Relaxed structures from a DFT study of an O vacancy near the interface of amorphous HfO2 on amorphous In3GaZn2O8

They can include metastable forms and reference structures, such as a clean host or a free molecule. Learned potentials proposed many of the starting structures, and made any amorphous part.

A periodic cell (Ga20Hf80In60O319Zn40, charge +2), relaxed in HSE06:
519
Lattice="11 11 0 -11 11 0 0 0 26.6804" pbc="T T T"
In 1.699 20.27 0.237
O 4.328 5.579 0.348
In 1.635 9.299 0.276
O 4.338 16.815 0.32
O -5.957 11.035 0.494
O 4.93 10.97 0.531
Ga 0.891 4.096 0.73
O 3.416 8.244 0.712
O -7.547 8.317 0.679
Ga 0.818 15.089 0.707
In -1.333 1.834 0.945
O -0.442 5.423 0.922
In -1.371 12.848 0.927
O -0.511 16.414 0.873
Zn -5.844 12.906 1.028
O 0.384 7.834 1.118
Zn 4.953 12.821 1.105
O 0.405 18.814 1.116
O -3.964 5.322 1.428
Zn -4.101 7.393 1.426
O -3.549 9.727 1.449
O -2.148 7.359 1.543
Zn 6.95 7.561 1.549
O 7.421 9.676 1.473
O -3.998 16.405 1.479
O -2.105 18.404 1.637
In -1.415 9.411 1.784
In -1.362 20.439 1.781
O 0.622 2.603 1.888
In -6.136 9.53 1.917
O 0.69 10.255 1.935
In -9.066 11.969 1.9
O 0.534 13.661 1.918
O 1.934 16.085 1.92
O 0.71 21.253 1.866
O 1.954 5.058 1.986
In 4.736 9.544 2.03
In 3.659 6.448 2.136
In 3.656 17.563 2.091
In -2.102 5.284 2.344
Zn -3.769 11.43 2.344
Zn 7.205 11.412 2.311
Zn 5.878 15.101 2.314
In -2.108 16.311 2.339
Ga 0.714 6.453 2.369
In 1.718 12.016 2.385
O -7.385 13.179 2.36
Ga 0.738 17.476 2.378
O -1.748 11.45 2.477
O 9.23 11.429 2.477
O 3.488 13.146 2.479
O -4.548 13.32 2.474
O 6.381 13.25 2.51
Zn -5.037 15.164 2.464
O -1.835 3.217 2.749
O 5.314 7.649 2.759
O -5.63 7.65 2.754
O -1.864 14.259 2.773
O -7.883 10.434 2.89
O 3.058 10.417 3.042
O 2.107 7.339 3.239
O 2.111 18.382 3.249
Zn 3.04 3.781 3.291
Zn 3.017 14.875 3.26
O 4.61 16.047 3.39
O 4.618 5.029 3.485
O -5.233 10.718 3.535
O -0.513 5.995 3.647
O 5.745 10.704 3.555
O -0.473 16.928 3.646
In 1.484 9.188 3.732
In 1.535 20.282 3.679
Zn -6.783 11.863 3.813
O -0.772 9.118 3.884
Zn 4.251 11.893 3.88
Zn 7.732 13.461 3.943
O -0.729 20.117 3.877
In -0.005 3.362 3.992
Zn -3.238 13.479 3.973
In -0.043 14.52 4.003
O -3.101 5.643 4.239
O 0.64 1.299 4.305
O 0.647 12.335 4.294
O -3.081 16.66 4.258
In -1.087 11.143 4.525
In 9.922 11.134 4.524
In -5.244 6.573 4.64
In -1.77 18.41 4.647
In 5.745 6.607 4.682
In -1.792 7.397 4.67
O 1.85 3.983 4.756
O 7.258 8.125 4.806
O 1.841 15.019 4.753
O -3.748 8.11 4.852
O -3.019 11.704 4.929
O 7.981 11.686 4.926
In -4.397 9.942 5.321
In 6.61 9.945 5.333
O -7.549 12.321 5.472
O 3.436 12.33 5.518
O -1.201 3.69 5.631
O 3.805 6.914 5.674
O -9.171 9.3 5.73
O -3.952 14.121 5.681
O 7.058 14.103 5.669
O -1.219 14.686 5.665
O 3.814 17.907 5.662
Ga -2.917 4.662 5.846
O 1.806 9.259 5.768
Ga -2.924 15.679 5.871
In 2.584 5.261 6.219
In -9.491 12.132 6.245
In 2.587 16.276 6.231
O -4.698 5.519 6.34
O -6.286 9.716 6.314
O 4.712 9.711 6.327
In 1.506 12.148 6.277
O -4.69 16.542 6.358
O -1.137 7.928 6.55
Ga -7.67 8.469 6.504
Ga 3.327 8.467 6.536
O 10.635 11.02 6.524
O -0.358 11.05 6.511
O -1.121 18.915 6.538
Ga -6.767 11.416 6.889
Ga 4.228 11.404 6.922
In -3.404 12.44 6.949
In 7.606 12.434 6.938
Zn -5.509 14.608 6.875
Zn 5.496 14.603 6.864
Zn 0.276 9.169 6.984
Zn 0.304 20.16 6.97
O -3.583 10.375 7.197
O 7.424 10.368 7.201
O -5.461 12.582 7.392
O 5.545 12.573 7.387
O 3.82 4.268 7.496
O -2.2 5.303 7.45
O 1.007 5.51 7.484
O 3.818 15.255 7.489
O -2.207 16.309 7.475
O 1.004 16.51 7.492
In -0.437 3.966 7.656
In -0.445 14.977 7.685
O 0.836 2.246 7.918
Ga -1.871 7.037 7.938
O -8.281 11.296 7.9
O 2.705 11.284 7.916
O 0.824 13.253 7.937
Ga -1.87 18.047 7.938
O -1.935 2.301 8.059
O -1.945 13.307 8.072
Zn -4.649 6.052 8.162
Zn -4.642 17.056 8.185
O 2.798 19.104 8.238
O 2.817 8.104 8.271
In -0.727 11.578 8.574
In 10.292 11.565 8.557
O -3.483 7.552 8.734
O 7.52 7.564 8.735
O -4.681 15.086 8.805
O 6.318 15.078 8.797
O 0.446 9.767 8.86
O 0.474 20.753 8.866
Zn 1.463 6.715 8.981
Zn 1.455 17.719 8.99
In -3.991 9.658 9.081
In 7.016 9.667 9.085
O -0.606 7.019 9.283
O -0.616 18.016 9.29
Zn -5.602 12.315 9.409
Zn 5.402 12.327 9.404
Zn -8.875 12.926 9.358
Zn 2.109 12.928 9.375
In 4.293 4.462 9.543
In -8.381 9.787 9.509
In 2.586 9.783 9.534
In 4.289 15.46 9.532
O -6.008 10.383 9.573
O 4.991 10.393 9.574
In -2.992 3.352 9.725
O -1.99 10.041 9.737
O 9.029 10.032 9.728
O 7.269 12.244 9.711
O -3.734 12.255 9.725
O -0.981 4.229 9.78
O -5.745 6.407 9.828
O 5.261 6.412 9.845
In -3.001 14.358 9.751
O -0.98 15.231 9.8
O -7.027 13.455 9.902
O 3.967 13.455 9.895
O 2.655 5.653 10.257
Ga -0.522 8.8 10.256
O 2.646 16.639 10.258
Ga -0.507 19.789 10.262
O -0.587 1.19 10.506
O -0.6 12.188 10.53
O 1.312 8.04 10.704
O -8.685 11.437 10.75
O 2.292 11.439 10.749
O 1.282 18.996 10.731
Ga -1.222 5.898 10.761
Ga -1.212 16.903 10.784
In -4.016 7.049 10.983
In 6.995 7.057 10.989
In 3.773 7.185 11.133
In 3.763 18.161 11.129
O 1.638 2.946 11.194
O -3.012 5.261 11.152
O -4.373 9.066 11.156
O 6.627 9.074 11.15
In 8.506 11.575 11.228
O 1.626 13.956 11.197
O -3.003 16.268 11.165
O -1.857 7.654 11.319
In -2.512 11.58 11.252
O -1.859 18.657 11.337
O -7.463 9.123 11.509
Ga -5.868 10.106 11.541
Ga 5.147 10.128 11.527
In -0.402 3.022 11.559
O 3.556 9.145 11.567
In -0.413 14.023 11.575
O -2.494 2.696 11.744
Zn -10.264 11.366 11.816
O -2.508 13.703 11.766
Zn 0.734 11.388 11.866
In -7.446 12.896 11.941
In 3.539 12.913 11.929
O 4.037 4.049 12.128
In 2.033 4.767 12.102
O -0.128 5.236 12.141
O -0.218 9.684 12.084
O 4.015 15.05 12.132
In 2.011 15.772 12.119
O -0.215 20.681 12.096
O -5.588 11.858 12.231
O 5.395 11.868 12.244
O -0.14 16.229 12.181
O -5.618 6.729 12.558
O 5.405 6.758 12.565
In 1.303 8.316 12.774
In 1.303 19.312 12.798
Zn -3.008 4.187 12.87
Zn -2.934 15.219 12.9
O -2.937 10.707 13.049
O 8.037 10.707 13.003
O -0.17 1.498 13.146
In -1.901 8.791 13.073
In -1.903 19.801 13.084
O 2.599 6.592 13.168
O -0.204 12.536 13.172
O 2.573 17.58 13.207
Ga 4.986 5.091 13.259
Ga 4.958 16.075 13.283
O -5.85 9.818 13.633
O -8.358 12.014 13.632
O 2.571 12.015 13.56
O 5.201 9.845 13.701
O -0.325 7.491 13.84
O -4.588 15.109 13.796
O 6.364 15.055 13.816
O 1.201 3.924 13.938
O -0.328 18.495 13.877
Zn -5.173 8.035 14.008
Zn 5.849 8.036 14.041
O 1.22 14.94 13.988
O -3.305 7.763 14.098
O 7.718 7.793 14.159
Hf -4.66 11.355 14.215
Hf 6.359 11.392 14.212
Hf -0.067 5.571 14.309
Zn 3.36 10.371 14.276
O -1.836 4.589 14.361
Zn -7.647 10.336 14.393
O -1.801 15.611 14.428
Hf -0.032 16.591 14.383
Hf 1.162 2.03 14.68
O 2.209 8.759 14.661
Zn 9.783 11.722 14.659
Zn -1.27 11.755 14.677
Hf 1.159 13.037 14.706
O 2.206 19.754 14.689
O 4.344 5.298 15.005
O 4.306 16.275 15.025
O -5.747 12.925 15.073
O 5.18 12.891 15.128
Hf 3.134 6.963 15.307
Hf 3.133 17.98 15.344
O -10.511 10.985 15.436
O 0.458 10.966 15.367
O -2.954 11.418 15.441
O 8.103 11.361 15.374
Zn -2.778 6.734 15.564
Zn -2.702 17.763 15.607
O -0.618 2.435 15.656
O -6.127 7.965 15.723
O 4.863 7.975 15.738
O -0.606 13.436 15.702
O 1.446 5.921 15.755
Hf -5.13 14.891 15.753
Hf 5.785 14.853 15.782
O 1.47 16.944 15.859
O -5.241 10.657 16.112
O -1.05 5.944 16.201
O 3.104 10.716 16.216
O 5.898 10.763 16.223
O 2.434 13.344 16.272
O -8.581 13.392 16.251
O -1.007 16.95 16.288
Hf -1.813 3.878 16.368
O -4.042 5.4 16.377
O -7.901 10.67 16.39
O -3.487 13.799 16.437
O 7.475 13.753 16.35
O -3.964 16.402 16.405
Hf -1.75 14.907 16.452
Hf 1.354 9.736 16.585
Hf -9.698 9.747 16.73
Hf -6.704 12.238 16.76
Hf 4.339 12.142 16.874
O -3.375 7.949 17.089
O 7.63 7.896 17.153
O 2.451 7.771 17.267
O -0.206 8.255 17.339
Hf -5.181 8.942 17.267
Hf 5.8 8.963 17.291
Hf 7.816 11.863 17.284
O -6.313 14.416 17.315
O 2.502 18.808 17.332
Hf -3.169 11.932 17.355
O 4.636 14.371 17.393
O -0.211 19.235 17.399
Hf 0.537 6.337 17.548
O 0.044 4.081 17.573
O -1.421 10.657 17.638
O 0.154 15.12 17.6
Hf 0.618 17.352 17.685
O 9.491 10.63 17.763
Hf 1.891 3.241 17.953
Hf 2.031 14.266 17.958
O -5.156 12.212 18.143
O -2.387 4.628 18.183
Hf -1.921 8.803 18.331
O 6.012 12.295 18.336
O -2.348 15.596 18.301
O -1.878 1.989 18.412
Hf -3.938 5.996 18.354
O -5.73 7.272 18.372
O 4.351 9.853 18.44
O 1.418 10.626 18.434
O -1.749 12.984 18.41
Hf -3.907 16.992 18.379
Hf -1.938 19.746 18.396
O 5.3 7.375 18.485
O 2.068 5.172 18.629
O 7.208 10.028 18.582
O -3.697 10.098 18.555
O -9.668 10.564 18.562
O 3.378 12.809 18.723
O -7.677 12.885 18.669
O 2.187 16.159 18.742
O -6.339 9.725 18.819
O 0.779 2.032 19.112
Hf 3.444 8.072 19.113
O 0.825 13.149 19.118
Hf -7.503 8.008 19.21
Hf -0.371 11.455 19.202
Hf -5.794 13.974 19.322
Hf -0.994 3.652 19.422
O 6.051 15.738 19.392
O -4.963 15.767 19.414
O -0.366 5.942 19.477
O -2.701 7.203 19.499
Hf 10.3 11.485 19.491
Hf 5.233 13.968 19.454
Hf -0.881 14.619 19.462
O -0.348 16.747 19.597
O -2.647 18.072 19.57
O 1.449 18.629 19.769
O 1.444 7.845 19.852
O -0.942 9.488 19.978
Hf -8.481 11.563 20.049
O -0.863 20.299 19.999
Hf -4.879 10.928 20.112
Hf 2.824 11.391 20.087
O -4.197 13.07 20.136
Hf 6.51 11.18 20.212
O 3.542 6.481 20.421
O 6.888 13.293 20.546
Hf 1.463 5.835 20.558
O -2.322 4.529 20.687
O 3.364 9.496 20.737
O -6.476 12.015 20.689
Hf 1.523 16.725 20.68
O 3.674 17.603 20.651
O -1.123 2.056 20.836
O -8.082 9.578 20.757
O 4.707 12.049 20.751
O 8.358 10.942 20.913
O 0.928 11.015 20.949
O -1.066 12.758 20.88
O -2.254 15.131 20.947
O 0.529 4.034 20.95
Hf -1.736 6.368 21.141
O -10.304 11.112 21.051
O -6.654 14.671 21.053
O 0.585 14.903 21.051
O 4.336 14.679 21.166
Hf -1.751 17.15 21.235
Hf 0.742 20.001 21.242
Hf 0.61 9.024 21.362
O -3.215 11.175 21.405
O -5.155 9.531 21.633
O 2.488 12.797 21.624
O -8.641 12.938 21.622
O 6.15 9.773 21.691
Hf -2.976 13.259 21.673
O 0.085 6.957 21.938
O 0.071 17.858 21.934
Hf -3.442 3.498 22.018
Hf 4.254 5.489 22.014
Hf 0.433 2.212 22.081
O -2.975 7.632 22.122
Hf 0.592 13.05 22.068
O -2.863 18.628 22.099
Hf 4.408 16.498 22.23
O -4.572 5.173 22.417
O 2.302 5.636 22.443
Hf 4.307 9.124 22.542
Hf 8.181 9.621 22.461
O 2.294 16.608 22.549
Hf -6.983 9.175 22.629
Hf -6.788 13.154 22.57
O 5.263 7.145 22.702
Hf -3.118 9.577 22.659
Hf 4.229 13.156 22.69
O 2.1 8.547 22.77
O -0.958 9.401 22.761
O 2.017 19.498 22.834
O -0.763 20.375 22.778
O -2.138 5.347 23.037
O -4.676 13.223 22.967
O 4.153 11.019 23.109
O -6.956 11.113 23.131
O 6.253 13.32 23.228
O -2.358 16.403 23.174
O -2.112 2.694 23.34
O -6.189 7.336 23.255
O -2.109 13.451 23.542
O -6.726 15.085 23.504
O 0.641 0.721 23.707
O 0.603 11.618 23.689
O 4.098 15.052 23.666
O 0.449 3.311 23.792
Hf -3.732 6.573 23.799
Hf 1.42 6.912 23.817
O 0.495 14.173 23.761
Hf -3.734 17.822 23.843
Hf 1.349 17.851 23.828
O 8.627 10.981 24.105
O 7.311 8.789 24.216
O -3.852 8.604 24.314
O -2.538 10.837 24.287
O -7.736 13.001 24.539
Hf -1.262 15.12 24.476
Hf -1.284 4.276 24.583
Hf -0.622 10.248 24.641
O 3.278 12.818 24.575
Hf -0.51 21.283 24.62
O 4.094 9.011 24.668
Hf 7.576 12.711 24.702
O -7.172 9.237 24.797
O 0.011 5.925 24.911
O 2.957 6.297 24.889
O -4.927 11.248 24.907
Hf -3.706 12.935 24.856
O -0.148 16.906 24.861
O -5.208 5.828 25.033
O 5.76 5.861 24.955
O 6.138 11.244 24.989
O 2.812 17.31 25.059
Hf 1.169 1.956 25.247
O 0.558 8.499 25.186
Hf 4.118 11.021 25.193
Hf -6.909 11.192 25.238
O 0.579 19.511 25.223
Hf 1.199 12.806 25.273
O -2.511 6.195 25.434
Hf 3.985 4.193 25.477
O -2.939 3.506 25.554
Hf -6.483 7.415 25.585
O -2.916 14.691 25.577
Hf 3.829 15.355 25.63
O -2.691 17.553 25.581
Hf 4.482 7.326 25.813
O -5.53 13.924 26.037
O -0.162 0.617 26.142
Hf -3.742 9.947 26.053
Hf 7.308 9.905 26.075
O -0.365 3.164 26.196
O 2.228 3.558 26.247
O -1.732 9.14 26.196
O 2.325 11.109 26.212
O -0.206 11.55 26.172
O -0.384 14.107 26.153
O -1.682 20.224 26.205
Zn -4.24 4.685 26.317
Hf -0.948 7.136 26.332
O 2.154 14.478 26.261
Zn -4.01 16.085 26.29
Hf -0.943 18.155 26.344
O -8.633 11.352 26.456
O 5.229 14.26 26.549
O -4.989 8.35 26.624
O 6.099 8.269 26.553
O 7.998 11.935 26.615
O -3.091 12.037 26.628
